Relaxed surfaces of Co19Ir5 (P-3m1)

Miller indices refer to the conventional cell with roughly a = 5.1 Å, c = 12.5 Å. A slab's termination, or an adsorbate's site, needn't be the most stable one. Unless it was free, the lattice is the bulk crystal's, which may come from another functional.

A (0001) slab (Co19Ir5, net moment 41.6 μB), relaxed in r2SCAN with the first 12 atoms held:
24
Lattice="5.1219 0 0 -2.561 4.4357 0 0 0 24.7739" pbc="T T F"
Co 0 1.478 6.016
Ir 2.561 1.479 5.95
Co -1.281 3.697 6.016
Co 1.281 3.697 6.016
Co 0 0 7.943
Co -1.278 2.219 7.964
Co 1.278 2.219 7.964
Co 0 4.433 7.964
Co 1.264 0.729 10.028
Co 3.858 0.729 10.028
Co 2.561 2.977 10.028
Ir 0 2.957 10.052
Co 0 1.477 12.131
Ir 2.561 1.479 12.127
Co -1.282 3.697 12.131
Co 1.282 3.697 12.131
Ir 0 0 14.268
Co 2.561 0.003 14.261
Co 1.283 2.216 14.261
Co 3.838 2.216 14.261
Co 1.303 0.752 16.269
Co 3.819 0.752 16.269
Co 2.561 2.931 16.269
Ir 0 2.957 16.307

A (0001) slab with H added as an adsorbate (Co57HIr15, net moment 124.1 μB), relaxed in r2SCAN with the first 36 atoms held:
73
Lattice="0 8.8714 0 -7.6829 4.4357 0 0 0 24.7739" pbc="T T F"
Co -1.303 0.752 5.992
Co -2.561 2.931 5.992
Ir -5.122 2.957 5.955
Ir 0 2.957 5.955
Co -6.38 5.188 5.992
Co -3.864 5.188 5.992
Co -1.258 5.188 5.992
Co -5.122 7.367 5.992
Ir -2.561 7.393 5.955
Co 0 7.367 5.992
Co -6.425 9.624 5.992
Co -3.819 9.624 5.992
Ir 0 0 7.991
Co -3.838 2.216 8.002
Co -1.284 2.216 8.002
Co -5.122 4.44 8.002
Ir -2.561 4.436 7.991
Co 0 4.44 8.002
Co -6.399 6.652 8.002
Co -3.845 6.652 8.002
Co -1.277 6.652 8.002
Ir -5.122 8.871 7.991
Co -2.561 8.875 8.002
Co -6.406 11.087 8.002
Ir -2.561 1.479 10.136
Co 0 1.477 10.126
Co -6.404 3.697 10.126
Co -3.84 3.697 10.126
Co -1.282 3.697 10.126
Ir -5.122 5.914 10.136
Co -2.561 5.913 10.126
Ir 0 5.914 10.136
Co -6.401 8.133 10.126
Co -3.843 8.133 10.126
Co -1.279 8.133 10.126
Co -5.122 10.349 10.126
Co -1.261 0.728 12.234
Ir -5.12 2.956 12.196
Co -2.56 2.978 12.228
Ir -0.002 2.955 12.204
Co -6.422 5.164 12.226
Co -3.819 5.163 12.222
Co -1.298 5.166 12.225
Co -5.123 7.413 12.225
Ir -2.56 7.396 12.204
Co 0 7.415 12.226
Co -6.381 9.597 12.222
Co -3.859 9.599 12.228
Co -3.848 2.222 14.286
Co -1.28 2.216 14.308
Co -7.677 4.432 14.316
Co -5.12 4.433 14.28
Co -2.56 4.439 14.305
Co -0.003 4.436 14.284
Co -6.411 6.649 14.296
Co -3.843 6.656 14.284
Co -1.281 6.663 14.296
Co -5.125 8.869 14.305
Co -2.559 8.872 14.308
Co -6.4 11.089 14.28
Co -6.378 3.682 16.233
Co -3.839 3.692 16.223
Co -1.28 3.711 16.236
Co -2.553 5.915 16.231
Co -6.399 8.125 16.231
Co -3.854 8.124 16.236
Co -5.117 10.35 16.223
Ir -2.573 1.485 16.349
Co -7.661 5.905 16.272
Ir -5.114 5.908 16.299
Co -1.261 8.117 16.272
Ir -7.673 10.346 16.299
H -1.314 0.759 17.307

A (0001) slab with H added as an adsorbate (Co57HIr15, net moment 124.2 μB), relaxed in r2SCAN with the first 36 atoms held:
73
Lattice="0 8.8714 0 -7.6829 4.4357 0 0 0 24.7739" pbc="T T F"
Ir -2.561 1.479 5.95
Co 0 1.478 6.016
Co -6.403 3.697 6.016
Co -3.841 3.697 6.016
Co -1.281 3.697 6.016
Ir -5.122 5.914 5.95
Co -2.561 5.913 6.016
Ir 0 5.914 5.95
Co -6.402 8.133 6.016
Co -3.842 8.133 6.016
Co -1.28 8.133 6.016
Co -5.122 10.349 6.016
Co 0 0 7.943
Co -2.561 4.436 7.943
Co -5.122 8.871 7.943
Co -3.844 2.219 7.964
Co -1.278 2.219 7.964
Co -5.122 4.433 7.964
Co 0 4.433 7.964
Co -6.405 6.655 7.964
Co -3.839 6.655 7.964
Co -1.283 6.655 7.964
Co -2.561 8.869 7.964
Co -6.4 11.091 7.964
Co -1.264 0.729 10.028
Co -2.561 2.977 10.028
Co -6.419 5.165 10.028
Co -3.824 5.165 10.028
Co -1.297 5.165 10.028
Co -5.122 7.412 10.028
Co 0 7.412 10.028
Co -6.385 9.601 10.028
Co -3.858 9.601 10.028
Ir -5.122 2.957 10.052
Ir 0 2.957 10.052
Ir -2.561 7.393 10.052
Ir -2.561 1.479 12.118
Co 0 1.475 12.126
Co -6.405 3.698 12.126
Co -3.839 3.698 12.126
Co -1.285 3.699 12.126
Ir -5.122 5.914 12.124
Co -2.561 5.911 12.126
Ir 0 5.914 12.118
Co -6.4 8.134 12.126
Co -3.844 8.134 12.126
Co -1.276 8.135 12.126
Co -5.122 10.345 12.126
Co -1.289 2.221 14.246
Co -0.007 4.442 14.246
Co -1.272 6.657 14.246
Co -2.554 8.877 14.246
Co -6.404 11.08 14.246
Co -3.84 11.08 14.246
Ir -7.674 4.441 14.268
Co -5.122 4.435 14.251
Ir -2.57 4.441 14.268
Co -6.403 6.654 14.251
Co -3.841 6.654 14.251
Ir -5.122 8.861 14.268
Co -1.299 0.755 16.256
Co -2.565 2.933 16.256
Ir -0.02 2.969 16.291
Co -6.386 5.184 16.29
Co -3.858 5.184 16.29
Co -1.262 5.191 16.256
Co -5.122 7.374 16.29
Ir -2.541 7.404 16.291
Co -6.425 9.619 16.256
Co -3.819 9.619 16.256
Co -7.678 11.805 16.256
Ir -5.122 11.806 16.291
H -5.122 5.914 17.228

A (0001) slab with H added as an adsorbate (Co57HIr15, net moment 124.3 μB), relaxed in r2SCAN with the first 36 atoms held:
73
Lattice="0 8.8714 0 -7.6829 4.4357 0 0 0 24.7739" pbc="T T F"
Co -1.303 0.752 5.992
Co -2.561 2.931 5.992
Ir -5.122 2.957 5.955
Ir 0 2.957 5.955
Co -6.38 5.188 5.992
Co -3.864 5.188 5.992
Co -1.258 5.188 5.992
Co -5.122 7.367 5.992
Ir -2.561 7.393 5.955
Co 0 7.367 5.992
Co -6.425 9.624 5.992
Co -3.819 9.624 5.992
Ir 0 0 7.991
Co -3.838 2.216 8.002
Co -1.284 2.216 8.002
Co -5.122 4.44 8.002
Ir -2.561 4.436 7.991
Co 0 4.44 8.002
Co -6.399 6.652 8.002
Co -3.845 6.652 8.002
Co -1.277 6.652 8.002
Ir -5.122 8.871 7.991
Co -2.561 8.875 8.002
Co -6.406 11.087 8.002
Ir -2.561 1.479 10.136
Co 0 1.477 10.126
Co -6.404 3.697 10.126
Co -3.84 3.697 10.126
Co -1.282 3.697 10.126
Ir -5.122 5.914 10.136
Co -2.561 5.913 10.126
Ir 0 5.914 10.136
Co -6.401 8.133 10.126
Co -3.843 8.133 10.126
Co -1.279 8.133 10.126
Co -5.122 10.349 10.126
Co -1.259 0.727 12.227
Ir -5.122 2.957 12.21
Co -2.561 2.98 12.227
Ir 0 2.957 12.197
Co -6.422 5.163 12.227
Co -3.821 5.163 12.227
Co -1.302 5.163 12.227
Co -5.122 7.418 12.227
Ir -2.561 7.393 12.197
Co 0 7.416 12.227
Co -6.382 9.599 12.227
Co -3.862 9.599 12.227
Co -3.842 2.218 14.297
Co -1.271 2.213 14.286
Co -7.668 4.427 14.321
Co -5.122 4.435 14.297
Co -2.576 4.427 14.321
Co -0.008 4.43 14.286
Co -1.29 6.649 14.286
Co -6.403 6.664 14.286
Co -3.841 6.664 14.286
Co -5.122 8.889 14.321
Co -2.553 8.866 14.286
Co -6.402 11.089 14.297
Co -1.288 3.695 16.235
Co -7.678 5.909 16.235
Co -2.566 5.909 16.235
Co -6.4 8.139 16.235
Co -3.843 8.139 16.235
Co -1.273 8.13 16.235
Ir -2.54 1.467 16.302
Co -6.404 3.698 16.284
Co -3.839 3.698 16.284
Ir -5.122 5.938 16.302
Ir -0.021 5.902 16.302
Co -5.122 10.348 16.284
H -5.122 2.957 17.201

A (0001) slab with S added as an adsorbate (Co57Ir15S, net moment 124 μB), relaxed in r2SCAN with the first 36 atoms held:
73
Lattice="0 8.8714 0 -7.6829 4.4357 0 0 0 24.7739" pbc="T T F"
Ir -2.561 1.479 5.95
Co 0 1.478 6.016
Co -6.403 3.697 6.016
Co -3.841 3.697 6.016
Co -1.281 3.697 6.016
Ir -5.122 5.914 5.95
Co -2.561 5.913 6.016
Ir 0 5.914 5.95
Co -6.402 8.133 6.016
Co -3.842 8.133 6.016
Co -1.28 8.133 6.016
Co -5.122 10.349 6.016
Co 0 0 7.943
Co -2.561 4.436 7.943
Co -5.122 8.871 7.943
Co -3.844 2.219 7.964
Co -1.278 2.219 7.964
Co -5.122 4.433 7.964
Co 0 4.433 7.964
Co -6.405 6.655 7.964
Co -3.839 6.655 7.964
Co -1.283 6.655 7.964
Co -2.561 8.869 7.964
Co -6.4 11.091 7.964
Co -1.264 0.729 10.028
Co -2.561 2.977 10.028
Co -6.419 5.165 10.028
Co -3.824 5.165 10.028
Co -1.297 5.165 10.028
Co -5.122 7.412 10.028
Co 0 7.412 10.028
Co -6.385 9.601 10.028
Co -3.858 9.601 10.028
Ir -5.122 2.957 10.052
Ir 0 2.957 10.052
Ir -2.561 7.393 10.052
Co -6.398 3.701 12.126
Co -3.838 3.7 12.126
Co -1.284 3.7 12.125
Co -7.677 5.916 12.126
Ir -5.114 5.919 12.133
Co -2.56 5.915 12.134
Ir -0.002 5.916 12.119
Co -6.398 8.133 12.126
Co -3.84 8.132 12.134
Co -1.277 8.134 12.128
Co -5.121 10.346 12.125
Ir -2.561 10.347 12.119
Co -1.287 2.214 14.239
Co -0.003 4.437 14.24
Co -6.409 11.085 14.239
Co -3.841 11.086 14.24
Co -5.124 4.445 14.252
Ir -2.565 4.441 14.263
Co -6.396 6.648 14.252
Co -3.832 6.659 14.311
Co -1.279 6.654 14.261
Ir -5.12 8.865 14.263
Co -2.56 8.873 14.261
Ir -0.003 8.87 14.254
Co -2.561 2.917 16.249
Co -6.437 9.63 16.249
Co -1.294 0.757 16.255
Ir -0.022 2.96 16.284
Co -3.861 5.105 16.321
Co -6.394 5.18 16.253
Co -1.234 5.177 16.255
Co -5.192 7.411 16.321
Co -3.817 9.65 16.255
Co -7.674 11.808 16.255
Ir -5.13 11.808 16.284
Ir -2.498 7.429 16.388
S -3.946 6.593 17.946

A (0001) slab with S added as an adsorbate (Co57Ir15S, net moment 124.1 μB), relaxed in r2SCAN with the first 36 atoms held:
73
Lattice="0 8.8714 0 -7.6829 4.4357 0 0 0 24.7739" pbc="T T F"
Ir -2.561 1.479 5.95
Co 0 1.478 6.016
Co -6.403 3.697 6.016
Co -3.841 3.697 6.016
Co -1.281 3.697 6.016
Ir -5.122 5.914 5.95
Co -2.561 5.913 6.016
Ir 0 5.914 5.95
Co -6.402 8.133 6.016
Co -3.842 8.133 6.016
Co -1.28 8.133 6.016
Co -5.122 10.349 6.016
Co 0 0 7.943
Co -2.561 4.436 7.943
Co -5.122 8.871 7.943
Co -3.844 2.219 7.964
Co -1.278 2.219 7.964
Co -5.122 4.433 7.964
Co 0 4.433 7.964
Co -6.405 6.655 7.964
Co -3.839 6.655 7.964
Co -1.283 6.655 7.964
Co -2.561 8.869 7.964
Co -6.4 11.091 7.964
Co -1.264 0.729 10.028
Co -2.561 2.977 10.028
Co -6.419 5.165 10.028
Co -3.824 5.165 10.028
Co -1.297 5.165 10.028
Co -5.122 7.412 10.028
Co 0 7.412 10.028
Co -6.385 9.601 10.028
Co -3.858 9.601 10.028
Ir -5.122 2.957 10.052
Ir 0 2.957 10.052
Ir -2.561 7.393 10.052
Ir -2.558 1.487 12.13
Co -0.008 1.48 12.126
Co -3.838 3.704 12.134
Co -1.286 3.7 12.139
Ir -5.131 5.919 12.116
Co -2.566 5.908 12.134
Ir -0.006 5.908 12.13
Co -6.408 8.138 12.126
Co -3.845 8.136 12.119
Co -1.285 8.129 12.123
Co -5.121 10.356 12.123
Co -6.408 12.569 12.119
Ir -0.003 0.006 14.232
Co -3.849 2.223 14.245
Co -5.124 4.44 14.233
Co -6.41 6.658 14.243
Co -3.847 6.654 14.233
Co -1.289 6.658 14.245
Ir -5.129 8.871 14.232
Co -2.57 8.879 14.232
Co -6.414 11.093 14.232
Co -1.283 2.223 14.305
Ir -2.559 4.434 14.299
Co -0.006 4.435 14.305
Co -6.4 5.2 16.242
Co -5.143 7.379 16.242
Co -0.018 7.38 16.24
Co -6.405 9.644 16.247
Co -3.839 9.633 16.24
Co -1.311 9.596 16.247
Co -3.932 5.227 16.259
Ir -2.589 7.417 16.281
Ir -5.157 11.841 16.281
Co -2.623 2.926 16.351
Co -1.285 5.244 16.351
Ir -7.67 7.386 16.406
S -1.424 3.779 17.991

A (0001) slab with S added as an adsorbate (Co57Ir15S, net moment 124.3 μB), relaxed in r2SCAN with the first 36 atoms held:
73
Lattice="0 8.8714 0 -7.6829 4.4357 0 0 0 24.7739" pbc="T T F"
Co -1.303 0.752 5.992
Co -2.561 2.931 5.992
Ir -5.122 2.957 5.955
Ir 0 2.957 5.955
Co -6.38 5.188 5.992
Co -3.864 5.188 5.992
Co -1.258 5.188 5.992
Co -5.122 7.367 5.992
Ir -2.561 7.393 5.955
Co 0 7.367 5.992
Co -6.425 9.624 5.992
Co -3.819 9.624 5.992
Ir 0 0 7.991
Co -3.838 2.216 8.002
Co -1.284 2.216 8.002
Co -5.122 4.44 8.002
Ir -2.561 4.436 7.991
Co 0 4.44 8.002
Co -6.399 6.652 8.002
Co -3.845 6.652 8.002
Co -1.277 6.652 8.002
Ir -5.122 8.871 7.991
Co -2.561 8.875 8.002
Co -6.406 11.087 8.002
Ir -2.561 1.479 10.136
Co 0 1.477 10.126
Co -6.404 3.697 10.126
Co -3.84 3.697 10.126
Co -1.282 3.697 10.126
Ir -5.122 5.914 10.136
Co -2.561 5.913 10.126
Ir 0 5.914 10.136
Co -6.401 8.133 10.126
Co -3.843 8.133 10.126
Co -1.279 8.133 10.126
Co -5.122 10.349 10.126
Co -1.265 0.731 12.242
Ir -5.119 2.956 12.196
Co -2.558 2.979 12.227
Ir -0.008 2.952 12.208
Co -6.427 5.161 12.228
Co -3.822 5.165 12.221
Co -1.299 5.169 12.224
Co -5.126 7.412 12.224
Ir -2.56 7.402 12.208
Co 0 7.421 12.228
Co -6.384 9.599 12.221
Co -3.859 9.597 12.227
Co -0.006 0.003 14.344
Co -3.843 2.219 14.278
Co -1.289 2.215 14.336
Co -5.132 4.44 14.271
Co -2.573 4.435 14.284
Co 0 4.434 14.272
Co -6.401 6.651 14.283
Co -3.84 6.654 14.272
Co -1.278 6.654 14.283
Co -5.128 8.882 14.284
Co -2.563 8.88 14.336
Co -6.411 11.096 14.271
Co -6.354 3.668 16.244
Co -3.84 3.689 16.218
Co -1.295 3.734 16.223
Co -2.553 5.907 16.217
Co -6.392 8.129 16.217
Co -3.881 8.126 16.223
Co -5.115 10.352 16.218
Co -7.634 5.94 16.322
Ir -5.096 5.908 16.291
Co -1.278 8.077 16.322
Ir -7.665 10.33 16.291
Ir -2.579 1.489 16.407
S -1.124 0.649 17.979
